Relaxed structures: MgS0.5625Se0.4375/ZnSe on ZnSe(001)

Each layer is strained to the substrate's lattice, and an alloy is one quasirandom cell.

A superlattice of the two layers (Mg24S15Se33Zn24), relaxed in r2SCAN:
96
Lattice="7.9861 0 0 0 7.9861 0 0 0 34.7265" pbc="T T T"
Mg 0.057 0.014 0.758
Mg 3.939 0.002 0.78
Mg 4.003 3.992 0.849
Mg 7.979 3.978 0.826
S 1.988 0.013 2.245
S 1.988 3.98 2.245
Se 6 0.016 2.268
S 6 3.978 2.277
Mg 1.943 5.989 3.638
Mg 1.997 1.998 3.69
Mg 6.047 5.933 3.736
Mg 5.99 2.053 3.793
S 0.037 2.005 5.157
S 3.958 2.004 5.16
S 0.037 5.982 5.162
Se 3.96 5.981 5.181
Mg 0.064 0.003 6.576
Mg 0.072 3.991 6.587
Mg 3.931 0.07 6.653
Mg 3.926 3.92 6.667
S 1.972 0.023 8.111
Se 6.014 0.023 8.108
S 1.973 3.97 8.114
Se 6.016 3.967 8.108
Mg 1.994 5.985 9.505
Mg 1.928 2.001 9.575
Mg 5.991 5.988 9.637
Mg 6.055 1.995 9.71
S 0.04 2.01 11.133
Se 3.952 2.011 11.132
Se 0.041 5.973 11.138
Se 3.952 5.972 11.137
Mg 0.076 0.067 12.6
Mg 3.92 0.001 12.675
Mg 0.014 3.922 12.659
Mg 3.982 3.988 12.734
S 1.972 0.025 14.137
Se 6.016 0.027 14.109
S 1.972 3.966 14.133
S 6.015 3.965 14.108
Mg 1.915 5.987 15.511
Mg 1.991 1.998 15.596
Mg 5.992 2.056 15.643
Mg 6.068 5.929 15.554
S 0.01 2.005 17.033
S 3.98 2.007 17.029
S 0.011 5.979 17.035
Se 3.981 5.982 16.997
Zn -0.001 0.003 18.309
Zn 3.991 0.052 18.349
Zn 0.01 3.988 18.327
Zn 3.975 3.943 18.368
Se 5.999 0.01 19.748
Se 1.984 0.01 19.753
Se 1.982 3.984 19.777
Se 5.997 3.983 19.753
Zn 1.982 1.99 21.195
Zn 6.001 1.996 21.185
Zn 1.993 5.997 21.172
Zn 5.99 5.99 21.161
Se 3.994 1.995 22.595
Se 7.982 1.995 22.618
Se 3.995 5.991 22.587
Se 7.982 5.991 22.593
Zn 3.993 3.995 24.014
Zn 7.984 4 24.026
Zn 3.994 7.984 24.017
Zn 7.984 7.979 24.028
Se 1.999 3.995 25.44
Se 5.986 3.995 25.441
Se 1.999 7.985 25.439
Se 5.986 7.985 25.441
Zn 1.997 1.996 26.862
Zn 5.989 1.996 26.862
Zn 1.997 5.991 26.863
Zn 5.989 5.992 26.863
Se 0 1.994 28.282
Se 3.994 1.994 28.282
Se 0 5.994 28.282
Se 3.994 5.995 28.28
Zn 0.002 0.001 29.713
Zn 3.999 3.997 29.693
Zn 7.982 3.995 29.697
Zn 3.994 7.985 29.709
Se 2 4 31.102
Se 5.988 3.998 31.121
Se 2 7.984 31.131
Se 5.989 7.984 31.131
Zn 2.009 2.015 32.526
Zn 5.978 2.001 32.542
Zn 1.999 5.976 32.546
Zn 5.99 5.988 32.557
Se 0.007 2.017 33.94
Se 3.987 2.017 33.969
Se 0.007 5.971 33.971
Se 3.989 5.97 33.976
